Relaxed structures: amorphous SiO2/HfO2 with an oxide layer of 75% Zr and 25% Ba

Each slab has the added oxide between SiO2 below and HfO2 above. Learned potentials melted, quenched and relaxed it. DFT then relaxed only its middle, for up to 12 steps.

A slab (Ba2Hf24O110Si24Zr6), relaxed in r2SCAN:
166
Lattice="10.5 0 0 0 10.5 0 0 0 29" pbc="T T F"
O 7.487 4.775 5.007
O 4.785 4.361 5.116
O 6.222 2.207 5.279
O 9.976 4.324 5.44
O 2.153 3.563 5.476
O 9.567 6.902 5.472
Si 6.265 3.812 5.565
O 1.538 8.068 5.692
O 0.274 1.742 5.766
Si 8.825 5.439 5.77
O 6.051 10.086 5.839
O 8.296 1.01 5.933
O 9.984 9.557 5.861
Si 0.625 3.317 6.01
Si 3.409 4.463 5.999
O 2.889 5.972 6.021
O 4.306 8.141 6.096
Si 10.488 8.053 6.21
Si 6.728 1.001 6.263
Si 9.77 0.587 6.354
Si 2.859 7.511 6.461
Si 5.507 8.925 6.842
O 6.395 3.799 7.186
O 8.242 5.737 7.256
O 6.797 7.999 7.28
O 3.838 4.085 7.533
O 0.604 3.731 7.564
O 6.477 1.127 7.891
O 0.049 7.833 7.862
O 9.853 0.628 7.96
O 2.609 7.785 8.044
Si 7.15 6.618 8.073
Si 5.287 4.387 8.195
O 4.895 9.647 8.161
O 5.663 5.964 8.261
O 1.508 9.944 8.579
Si 1.302 8.365 8.746
Si 0.528 0.598 9.095
O 1.533 1.873 9.108
Si 1.104 3.429 9.067
Si 6.099 1.81 9.316
O 5.475 3.334 9.426
O 7.523 6.936 9.634
Si 5.018 9.734 9.746
O 2.237 4.323 9.836
O 10.264 3.546 9.949
O 4.987 0.849 10.085
O 7.496 1.765 10.119
O 6.514 9.279 10.155
O 1.304 8.024 10.306
O 3.856 8.896 10.459
O 10.495 0.27 10.586
Si 7.177 7.984 10.858
Si 2.686 8.019 11.199
O 2.991 6.426 11.274
Si 2.332 4.951 11.363
Si 10.293 3.595 11.57
O 8.58 8.249 11.613
Si 7.801 2.091 11.659
O 8.67 3.496 11.781
O 0.78 4.827 11.954
O 6.079 7.697 12.067
Si 10.279 0.699 12.156
O 0.438 2.228 12.215
O 8.661 0.902 12.339
O 3.314 4.2 12.398
O 6.49 2.542 12.452
O 8.179 5.872 12.645
O 2.528 8.672 12.625
Ba 3.826 1.742 12.999
Si 8.833 7.316 12.951
O 0.385 10.291 13.315
O 10.351 7.391 13.379
Zr 7.164 4.326 13.456
Si 6.182 7.508 13.708
O 5.704 5.952 13.911
O 7.75 7.896 14.097
Zr 1.244 8.594 14.196
O 8.76 3.685 14.287
O 5.323 3.506 14.42
Zr 3.757 5.029 14.401
O 2.899 6.839 14.748
O 2.568 3.285 14.822
O 5.359 8.428 14.761
O 2.733 9.562 15.388
O 0.469 7.964 16.003
Zr 3.778 8.171 16.123
O 7.374 2.085 16.222
Zr 8.884 3.407 16.217
O 0.245 4.739 16.243
O 7.216 4.751 16.285
Ba 7.247 10.029 16.335
Hf 5.698 3.273 16.374
O 4.127 4.861 16.372
Zr 1.569 3.219 16.491
O 10.395 1.958 16.686
O 4.814 1.578 17.015
Hf 0.389 6.548 17.274
O 2.6 7.074 17.617
O 4.949 9.28 17.703
O 8.912 6.937 17.782
O 2.139 1.773 17.973
O 5.594 6.744 17.99
O 9.255 9.768 17.995
O 8.92 4.194 18.142
O 2.131 4.4 18.105
O 2.083 9.728 18.149
Hf 0.385 0.366 18.291
Hf 3.776 0.451 18.32
O 5.619 4.13 18.282
Hf 7.373 5.638 18.316
Hf 3.912 5.572 18.41
O 0.461 7.266 19.23
O 7.44 1.905 19.447
Hf 9.013 8.393 19.507
O 0.178 1.829 19.609
Hf 2.166 8.282 19.619
Hf 5.611 8.27 19.576
O 4.026 1.834 19.743
Hf 2.016 3.137 19.697
Hf 5.775 2.849 19.801
Hf 9.072 3.072 19.754
O 7.365 7.097 19.759
O 3.84 7.097 19.857
O 7.262 9.534 20.022
O 3.744 4.388 20.116
O 7.342 4.43 20.148
O 0.345 9.671 20.088
O 3.906 9.674 20.071
O 0.378 4.274 20.183
O 2.093 3.238 21.765
O 5.595 3.235 21.763
O 9.09 3.237 21.762
O 2.097 8.488 21.769
O 5.591 8.486 21.763
O 9.092 8.485 21.766
O 2.093 0.515 21.961
O 5.591 0.514 21.962
O 9.092 0.512 21.959
O 2.093 5.766 21.959
O 5.593 5.763 21.957
O 9.093 5.765 21.96
Hf 0.342 4.653 22.247
Hf 3.843 4.651 22.246
Hf 7.342 4.651 22.246
Hf 7.34 9.901 22.247
Hf 0.342 9.902 22.25
Hf 3.841 9.9 22.251
Hf 2.092 1.988 23.35
Hf 9.091 1.989 23.347
Hf 5.593 7.238 23.348
Hf 5.592 1.988 23.35
Hf 2.094 7.237 23.352
Hf 9.093 7.238 23.351
O 0.339 3.285 23.721
O 3.844 3.283 23.721
O 7.342 3.285 23.724
O 0.342 8.534 23.725
O 3.846 8.533 23.727
O 7.34 8.534 23.722
O 0.342 0.843 23.774
O 3.84 0.842 23.776
O 7.343 0.843 23.772
O 0.344 6.092 23.774
O 3.844 6.09 23.772
O 7.343 6.092 23.772

A slab (Ba2Hf24O110Si24Zr6), relaxed in r2SCAN:
166
Lattice="10.5 0 0 0 10.5 0 0 0 29" pbc="T T F"
O 8.751 1.072 5.025
O 0.899 1.515 5.142
O 9.747 3.645 5.233
O 7.981 8.925 5.303
O 6.188 0.344 5.503
O 9.071 6.394 5.509
O 3.649 1.097 5.557
Si 9.928 2.061 5.613
Si 7.746 10.481 5.742
O 7.373 4.471 5.881
Si 8.949 4.845 6.014
Si 2.13 1.106 6.14
Si 8.864 7.868 6.184
O 10.311 8.581 6.263
Si 5.07 1.144 6.355
O 5.533 2.681 6.521
O 1.906 10.106 6.717
Si 6.373 3.944 7.032
O 9.815 1.931 7.242
O 8.029 0.079 7.348
O 2.064 2.247 7.274
O 5.334 5.141 7.373
Si 0.784 9.171 7.4
O 9.45 4.824 7.571
O 8.181 7.773 7.669
O 4.922 0.519 7.855
O 1.421 7.861 8.086
Si 9.256 0.728 8.181
O 7.304 3.575 8.326
O 10.433 10.126 8.412
O 3.167 4.187 8.522
Si 4.35 5.271 8.641
Si 2.384 2.801 8.737
O 3.718 6.763 8.721
Si 8.421 4.644 8.802
O 5.897 8.126 8.983
Si 7.432 7.585 9.077
Si 2.471 7.58 9.316
Si 4.74 1.121 9.363
O 7.71 5.983 9.352
O 3.22 1.651 9.518
O 9.163 1.448 9.649
O 0.988 2.891 9.566
O 5.64 2.382 9.749
O 3.357 8.822 9.906
O 5.154 4.939 10.022
O 9.217 4.041 10.063
Si 4.969 8.847 10.154
Si 10.079 2.651 10.29
O 5.246 10.43 10.31
O 7.964 8.331 10.424
O 1.656 6.886 10.484
Si 5.568 3.583 10.844
O 6.989 3.672 11.583
O 5.517 8.208 11.552
O 2.276 4.68 11.659
Si 1.368 6.024 11.841
Si 7.152 8.05 11.844
O 10.103 2.658 11.911
O 4.444 3.222 11.945
O 10.28 5.762 11.856
Zr 8.501 4.976 12.113
O 7.302 6.489 12.201
Si 3.047 3.647 12.669
O 2.133 2.277 12.77
O 7.622 8.925 13.067
O 1.804 6.798 13.172
Si 0.582 2.46 13.297
Ba 7.486 1.986 14.025
O 8.239 4.569 14.026
O 10.343 1.282 14.068
O 0.654 3.857 14.091
O 3.379 4.359 14.079
O 2.612 8.949 14.438
Ba 4.487 7.101 14.464
O 10.109 9.224 14.531
Zr 1.015 7.759 14.817
O 9.612 6.644 15.027
Hf 8.29 8.477 14.975
Si 8.382 5.573 15.338
O 7.178 6.728 15.306
O 4.896 10.158 15.292
O 7.391 10.265 15.347
Hf 1.945 4.329 15.629
Hf 10.25 0.357 15.966
O 1.927 6.298 16.045
Zr 3.051 9.988 16.06
O 1.651 0.998 16.17
O 8.876 1.784 16.188
Si 6.096 0.186 16.25
O 5.805 1.801 16.307
O 8.432 4.621 16.625
O 1.295 8.841 16.662
O 3.23 3.329 16.795
O 0.582 3.45 16.802
O 9.029 8.959 16.841
O 3.992 8.346 16.912
O 6.194 9.994 17.735
Zr 9.113 2.991 17.773
O 3.561 0.905 18.022
Hf 1.799 2.328 18.047
O 10.42 1.063 18.057
Zr 5.051 2.55 18.134
Zr 1.856 7.48 18.113
O 10.47 6.421 18.187
O 3.624 6.323 18.268
O 6.985 7.109 18.424
O 7.093 2.053 18.481
Hf 9.024 7.938 18.522
Hf 5.063 8.029 18.591
O 5.537 4.352 19.029
O 0.377 3.43 19.204
O 0.346 8.755 19.18
O 3.172 3.306 19.29
O 8.51 4.338 19.325
O 3.058 8.735 19.256
O 8.463 9.502 19.604
Hf 6.976 0.396 19.655
Hf 10.314 0.088 19.825
Hf 3.65 5.146 19.817
Hf 10.382 5.223 19.82
Hf 7.008 5.564 19.752
Hf 3.597 0.032 19.866
O 5.382 9.434 20
O 1.723 0.99 20.142
O 1.773 6.153 20.145
O 5.162 1.477 20.159
O 8.767 1.36 20.35
O 5.193 6.596 20.318
O 8.802 6.655 20.314
O 3.487 0.153 21.931
O 6.991 0.151 21.931
O 10.486 0.158 21.933
O 3.486 5.401 21.935
O 6.987 5.402 21.933
O 10.494 5.408 21.938
O 3.488 2.679 22.128
O 6.99 2.678 22.127
O 10.489 2.686 22.124
O 3.489 7.928 22.13
O 6.99 7.928 22.128
O 10.491 7.934 22.127
Hf 1.737 1.567 22.413
Hf 5.238 1.565 22.415
Hf 8.741 1.566 22.417
Hf 1.739 6.815 22.422
Hf 5.239 6.814 22.419
Hf 8.741 6.817 22.417
Hf 6.99 4.15 23.517
Hf 3.488 4.15 23.519
Hf 10.49 4.152 23.519
Hf 3.49 9.401 23.515
Hf 6.991 9.401 23.516
Hf 10.49 9.404 23.517
O 1.738 0.196 23.886
O 5.239 0.194 23.888
O 8.737 0.194 23.892
O 1.737 3.002 23.942
O 5.239 3.002 23.941
O 8.741 3.002 23.945
O 1.739 5.445 23.898
O 5.237 5.443 23.891
O 8.736 5.444 23.889
O 1.739 8.255 23.945
O 5.24 8.253 23.942
O 8.741 8.253 23.944

A slab (Ba2Hf24O110Si24Zr6), relaxed in r2SCAN:
166
Lattice="10.5 0 0 0 10.5 0 0 0 30" pbc="T T F"
O 8.5 3.417 5.182
O 6.526 1.433 5.701
Si 7.221 2.867 6.102
O 3.839 0.305 6.27
O 5.876 3.805 6.315
Si 9.366 3.855 6.572
Si 5.399 0.698 6.667
O 9.153 5.465 6.724
O 0.466 3.497 6.792
O 6.089 9.77 6.935
O 1.533 9.385 7.122
Si 2.679 0.043 7.418
O 3.312 3.668 7.415
O 8.234 2.994 7.454
O 7.688 7.738 7.512
Si 4.943 3.433 7.626
O 1.906 1.447 7.65
Si 1.785 3.06 7.717
Si 8.811 6.591 7.845
O 5.182 1.82 7.857
O 10.291 7.312 8.037
Si 6.584 8.789 8.102
Si 1.046 8.331 8.3
O 2.461 7.602 8.744
O 5.242 8.067 8.725
O 5.672 4.279 8.805
O 3.459 9.999 8.764
O 8.081 5.749 9.043
O 1.367 3.552 9.213
O 7.314 9.8 9.151
Si 3.756 8.474 9.296
O 0.505 9.265 9.514
Si 6.865 4.922 9.786
O 3.371 4.475 10.64
Si 1.907 3.795 10.711
O 5.758 5.663 10.736
Si 7.788 9.563 10.652
O 8.793 8.235 10.78
O 7.748 4.096 10.902
O 3.98 8.58 10.89
Si 10.103 9.289 10.857
O 9.045 0.075 10.97
O 1.803 2.334 11.445
Si 4.695 4.707 11.552
O 1.027 4.827 11.584
O 6.529 9.389 11.635
O 4.436 0.496 11.834
O 5.18 3.139 11.838
Si 4.894 9.444 11.922
O 0.373 9.051 12.223
Si 7.967 4.353 12.512
Si 4.692 1.849 12.718
O 9.388 5.066 12.903
O 4.448 5.435 12.956
Si 1.768 2.088 13.063
Si 0.475 4.77 13.116
O 6.885 5.345 13.155
O 7.958 2.942 13.3
O 4.791 8.734 13.358
O 1.176 0.663 13.539
O 3.322 2.262 13.489
O 5.874 1.44 13.742
O 0.783 3.237 13.684
Si 0.869 9.562 13.705
Ba 7.945 7.818 13.833
O 2.193 8.663 13.937
O 1.083 5.805 14.159
Si 5.453 5.264 14.302
Si 6.895 2.501 14.449
Si 3.7 8.894 14.583
O 10.233 9.306 14.822
O 5.969 3.771 14.903
O 3.73 10.41 15.047
O 6.182 6.493 15.144
O 3.974 5.071 15.22
O 7.695 1.785 15.633
Zr 2.317 6.323 15.714
O 3.83 7.752 15.694
O 6.715 9.089 15.898
O 2.552 2.452 16.42
O 8.557 7.369 16.649
Ba 10.439 2.091 16.682
O 1.115 7.536 16.707
Zr 6.747 0.371 16.842
Zr 3.365 0.683 16.843
O 5.133 1.959 16.789
Zr 4.131 3.736 16.773
Zr 6.55 7.3 16.945
Zr 10.104 8.686 16.891
O 2.153 5.015 17.22
O 1.494 10.38 17.336
O 5.337 5.434 17.433
O 8.758 10.386 17.357
O 4.992 10.018 17.532
O 3.806 3.651 18.925
O 3.356 1.018 19.041
O 6.889 1.019 18.97
O 10.324 3.743 19.012
O 7.107 6.424 18.97
O 10.322 8.965 19.036
O 10.386 6.269 19.089
O 6.892 9.015 19.081
O 10.398 1.04 19.196
O 7.039 3.864 19.229
Hf 1.637 5.193 19.246
O 3.443 6.176 19.287
Hf 5.28 5.155 19.424
O 3.357 9.033 19.361
Hf 1.632 10.339 19.455
Hf 5.088 10.264 19.525
Hf 8.654 10.4 19.452
Hf 8.716 5.116 19.553
Hf 3.451 2.492 20.598
Hf 10.447 2.479 20.649
Hf 6.885 2.459 20.653
Hf 3.421 7.6 20.715
Hf 6.979 7.739 20.671
Hf 10.426 7.679 20.674
O 5.158 1.333 20.855
O 1.712 1.355 20.885
O 8.614 1.383 20.871
O 1.744 3.879 20.903
O 1.62 6.575 20.863
O 5.301 6.6 20.871
O 8.679 6.551 20.986
O 5.173 3.846 21.124
O 1.511 9.103 21.12
O 8.683 9.116 21.09
O 8.77 3.882 21.15
O 5.252 9.068 21.158
O 3.436 2.709 22.79
O 6.933 2.713 22.792
O 10.439 2.717 22.788
O 3.438 7.961 22.781
O 6.938 7.965 22.785
O 10.437 7.967 22.789
O 3.437 5.235 22.977
O 6.939 5.24 22.98
O 10.436 5.244 22.986
O 3.439 10.488 22.983
O 6.94 10.492 22.978
O 10.439 10.493 22.975
Hf 1.684 4.125 23.271
Hf 5.187 4.12 23.271
Hf 8.688 4.127 23.273
Hf 1.688 9.375 23.267
Hf 5.189 9.374 23.267
Hf 8.689 9.376 23.267
Hf 3.438 1.458 24.374
Hf 6.939 1.458 24.373
Hf 10.439 1.46 24.369
Hf 3.439 6.709 24.364
Hf 6.939 6.711 24.368
Hf 10.438 6.714 24.374
O 1.684 2.752 24.746
O 5.184 2.753 24.75
O 8.69 2.752 24.743
O 1.69 8.004 24.74
O 5.187 8.003 24.739
O 8.687 8.005 24.741
O 1.687 0.31 24.796
O 5.191 0.311 24.795
O 8.689 0.31 24.796
O 1.69 5.563 24.797
O 5.188 5.562 24.791
O 8.686 5.564 24.802

A slab (Ba2Hf24O110Si24Zr6), relaxed in r2SCAN:
166
Lattice="10.5 0 0 0 10.5 0 0 0 29" pbc="T T F"
O 8.848 3.365 5.132
O 1.021 2.878 5.153
O 9.662 0.844 5.283
O 3.728 3.622 5.318
O 1.872 5.429 5.339
O 8.934 8.699 5.28
O 8.555 5.945 5.362
O 5.6 1.878 5.621
O 6.349 4.383 5.614
Si 10.038 2.383 5.672
Si 2.183 3.877 5.748
Si 7.954 4.515 5.879
O 3.03 7.819 5.967
Si 8.817 10.15 6.015
Si 5.149 3.364 6.066
Si 9.135 7.288 6.081
O 4.617 9.996 6.135
O 7.244 10.468 6.131
Si 1.817 6.752 6.295
O 0.26 7.228 6.259
Si 5.798 0.552 6.511
Si 4.233 8.568 6.801
O 5.679 7.827 6.997
O 10.024 2.492 7.3
O 2.139 3.711 7.369
O 8.223 7.359 7.44
O 8.171 4.303 7.494
O 9.385 9.998 7.516
O 4.959 3.397 7.694
O 2.187 6.271 7.806
O 5.723 0.973 8.093
Si 9.48 3.697 8.242
Si 6.803 7.678 8.166
O 0.044 4.913 8.345
O 3.749 8.803 8.316
O 1.15 9.013 8.313
Si 1.66 4.864 8.401
Si 5.101 2.27 8.85
Si 10.202 9.527 8.797
O 6.684 9.016 8.96
O 6.383 6.4 9.112
Si 2.466 9.135 9.161
O 3.7 1.818 9.516
O 0.236 0.416 9.573
O 9.204 3.07 9.695
O 2.139 4.754 9.922
O 9.413 8.727 9.876
O 6.086 2.705 10.105
Ba 7.497 10.44 10.507
Si 5.933 6.244 10.634
O 2.384 9.6 10.621
O 4.368 5.838 10.765
Si 0.706 0.366 11.135
Si 3.408 1.801 11.139
Si 3.127 4.891 11.199
Si 9.519 2.846 11.261
O 6.769 5.011 11.289
O 1.884 1.429 11.471
O 3.586 3.382 11.534
Si 6.567 3.434 11.507
O 6.224 7.574 11.52
O 9.913 1.339 11.709
O 4.441 0.729 11.804
O 8.019 2.829 11.927
O 10.488 3.893 11.953
O 0.401 9.672 12.203
O 10.343 7.016 12.353
O 2.445 5.559 12.52
O 8.37 8.736 12.556
O 5.75 3.115 12.842
Si 9.974 8.515 12.799
Si 6.886 8.13 12.893
Zr 0.387 5.395 13.246
O 6.124 9.473 13.355
Zr 4.331 10.335 13.614
O 3.572 8.495 13.749
O 3.432 1.898 13.864
O 6.889 6.931 13.969
O 9.181 4.829 14.323
Zr 3.201 6.657 14.45
O 10.158 8.626 14.418
Ba 9.034 1.874 14.455
Hf 5.001 3.197 14.633
O 4.524 5.137 14.716
O 1.393 6.031 14.847
O 0.905 1.999 15.026
O 5.565 0.962 15.133
Si 2.435 1.721 15.142
Zr 7.573 5.474 15.121
O 6.846 3.608 15.358
O 2.88 0.153 15.55
O 3.271 2.799 16.143
O 8.14 10.076 16.081
O 8.469 6.938 16.333
Hf 9.572 8.758 16.264
O 3.197 7.553 16.428
Zr 6.316 0.126 16.739
O 0.857 9.167 17.26
Hf 2.888 9.717 17.354
O 5.038 9.037 17.555
O 7.027 1.757 17.676
O 9.752 1.81 17.783
O 7.092 4.869 17.825
O 4.639 1.133 17.928
O 9.625 4.784 18.008
O 4.176 4.792 18.054
Zr 3.349 2.706 18.172
Hf 3.244 6.649 18.168
O 2.112 0.921 18.284
Hf 8.329 3.153 18.298
Hf 8.464 6.461 18.313
O 9.258 8.294 18.27
O 1.414 6.238 18.576
O 2.576 8.487 18.994
O 6.975 10.114 19.131
O 1.693 3.262 19.221
Hf 0.429 1.457 19.267
Hf 0.499 8.379 19.295
Hf 5.742 4.903 19.403
O 6.859 6.844 19.412
Hf 5.927 1.35 19.534
Hf 0.445 4.787 19.517
Hf 5.726 8.647 19.478
O 7.011 3.191 19.811
O 4.516 3.042 19.895
O 4.448 6.667 19.875
O 10.285 10.15 19.915
O 9.694 3.115 19.981
O 9.823 6.584 19.98
O 4.598 10.214 20.086
O 0.49 1.4 21.6
O 5.742 1.403 21.62
O 0.49 4.895 21.604
O 5.74 4.901 21.619
O 0.49 8.4 21.602
O 5.743 8.397 21.618
O 3.214 1.399 21.807
O 8.461 1.396 21.804
O 3.216 4.895 21.81
O 8.461 4.897 21.797
O 3.217 8.4 21.809
O 8.462 8.396 21.794
Hf 4.332 3.147 22.105
Hf 9.579 3.147 22.082
Hf 4.333 6.648 22.102
Hf 9.581 6.646 22.082
Hf 4.331 10.149 22.102
Hf 9.579 10.146 22.081
Hf 1.738 1.396 23.19
Hf 6.997 1.395 23.201
Hf 1.742 4.894 23.192
Hf 6.998 4.896 23.199
Hf 1.741 8.397 23.19
Hf 6.999 8.394 23.197
O 0.447 3.146 23.557
O 2.889 3.144 23.626
O 8.146 3.147 23.615
O 5.703 3.151 23.579
O 0.448 6.647 23.556
O 2.888 6.647 23.619
O 5.702 6.648 23.578
O 8.146 6.646 23.613
O 2.887 10.147 23.623
O 5.702 10.149 23.573
O 8.145 10.141 23.615
O 0.446 10.152 23.555

A slab (Ba2Hf24O110Si24Zr6), relaxed in r2SCAN:
166
Lattice="10.5 0 0 0 10.5 0 0 0 29" pbc="T T F"
O 0.058 4.29 5.009
O 0.013 8.662 5.001
O 9.067 2.102 5.118
O 8.322 10.027 5.08
O 1.52 6.485 5.252
O 8.272 7.332 5.275
O 2.578 8.879 5.341
O 6.614 1.457 5.399
O 2.605 4.09 5.374
O 8.034 4.657 5.471
Si 9.26 3.594 5.678
Si 1.323 4.971 5.749
Si 1.286 8.006 5.729
Si 9.034 8.709 5.651
Si 8.101 0.973 5.754
O 4.821 10.1 5.764
O 4.25 2.17 5.858
O 4.728 7.453 5.895
O 4.949 4.838 6.197
Si 3.943 8.838 6.191
Si 5.319 1.043 6.254
Si 3.852 3.66 6.287
Si 8.076 6.075 6.278
Si 5.199 6.271 6.901
O 6.773 6.34 7.162
O 9.481 3.463 7.295
O 1.049 8.034 7.342
O 9.126 8.83 7.275
O 8.233 0.871 7.377
O 1.112 4.947 7.377
O 9.29 6.03 7.36
O 5.707 0.946 7.845
O 3.523 3.583 7.847
O 3.565 8.89 7.77
Si 10.117 4.784 7.999
O 4.507 6.543 8.349
Si 10.39 8.672 8.278
Si 7.152 0.854 8.596
O 1.491 1.993 8.623
O 0.395 10.067 8.945
Si 3.049 2.397 9.018
O 3.506 0.666 9.23
O 7.289 2.41 9.191
Si 3.888 9.578 9.169
Si 0.537 1.058 9.55
O 9.695 4.342 9.5
O 9.945 7.645 9.462
O 7.712 10.273 9.607
O 9.62 1.756 9.713
O 5.414 9.439 9.746
Si 8.664 3.023 9.828
Si 3.799 6.844 9.868
O 3.189 8.444 10.107
O 2.593 5.891 10.193
O 3.297 2.872 10.51
Si 6.79 9.405 10.607
O 7.61 8.005 10.762
Si 9.15 7.479 10.856
O 1.046 1.09 11.118
O 4.971 6.821 11.055
O 8.189 3.46 11.297
O 9.096 5.978 11.436
Ba 1.719 4.509 11.877
O 10.009 8.316 11.925
O 6.544 10.133 12.007
Ba 3.966 0.641 12.086
Si 8.409 4.747 12.255
O 9.224 0.474 12.573
Si 0.291 0.777 12.556
O 6.953 5.153 12.804
Zr 5.698 6.647 12.882
O 1.225 9.992 13.001
Si 0.401 8.608 13.226
O 9.469 4.246 13.351
O 1.543 7.463 13.416
O 0.68 1.978 13.618
O 6.83 8.029 13.565
O 3.848 6.22 13.836
Zr 7.743 9.861 13.803
O 3.832 8.809 14.21
Si 2.903 7.504 14.321
O 9.873 8.827 14.433
O 6.184 0.241 14.647
O 3.466 0.984 14.57
Hf 9.295 2.774 14.74
O 8.858 0.834 15.131
O 2.846 3.812 15.097
Zr 1.975 1.963 15.382
O 7.661 3.502 15.506
Hf 4.64 10.116 15.59
O 2.561 7.091 15.841
O 5.795 5.868 15.916
O 7.883 8.836 15.927
O 0.19 3.235 15.992
Zr 3.728 5.329 15.956
O 1.082 0.178 16.216
Hf 9.677 9.852 16.272
Hf 6.602 4.204 16.962
Zr 6.839 7.549 17.017
O 5.275 8.778 17.102
O 4.032 0.636 17.227
O 4.613 4.135 17.448
O 2.022 2.175 17.452
O 0.031 8.527 17.576
O 2.498 5.415 17.654
Hf 1.023 3.869 17.848
O 7.666 5.593 17.846
O 6.679 2.284 17.927
O 10.493 5.649 17.892
O 9.061 0.265 18.074
Hf 1.967 0.136 18.154
O 2.776 8.761 18.249
Hf 1.367 7.125 18.308
O 9.761 3.375 18.697
O 7.769 8.132 18.656
Hf 4.78 1.584 18.866
Hf 8.357 1.988 18.945
O 4.932 6.787 18.935
Hf 3.855 5.044 19.334
Hf 4.535 8.7 19.317
Hf 9.039 5.36 19.381
Zr 9.405 9.006 19.384
O 3.056 0.909 19.647
O 5.738 10.478 19.582
O 2.066 3.844 19.657
O 0.722 10.102 19.654
O 4.907 3.35 19.828
O 10.351 7.216 19.819
O 7.647 3.776 19.988
O 2.36 6.508 20.016
O 8.173 1.092 20.696
O 3.274 9.15 20.935
O 0.219 1.733 21.009
O 10.392 4.907 21.046
O 8.206 6.025 21.145
O 8.378 8.856 21.201
O 4.789 5.239 21.262
O 5.694 8.613 21.343
Hf 1.583 0.063 21.543
Hf 1.297 3.408 21.507
Hf 6.281 3.721 21.528
Hf 6.723 10.459 21.61
O 5.586 1.799 21.683
Hf 1.189 6.67 21.765
O 0.731 8.639 21.879
O 2.61 1.959 22.034
Hf 6.861 7.143 22.29
Hf 9.28 1.644 22.453
O 2.225 4.865 22.513
O 7.914 3.139 22.575
Hf 9.069 4.952 22.67
Hf 4.069 8.779 22.746
Hf 9.453 8.923 22.912
O 6.791 5.215 22.977
O 2.772 7.193 22.972
O 8.103 0.101 23.119
O 0.101 0.195 23.063
Hf 4.196 1.55 23.116
O 10.377 3.333 23.096
Hf 4.079 5.452 23.076
O 10.152 6.612 23.156
O 5.387 10.36 23.236
O 2.874 10.341 23.276
O 5.157 7.165 23.509
O 4.526 3.5 23.591
O 7.92 7.901 23.683
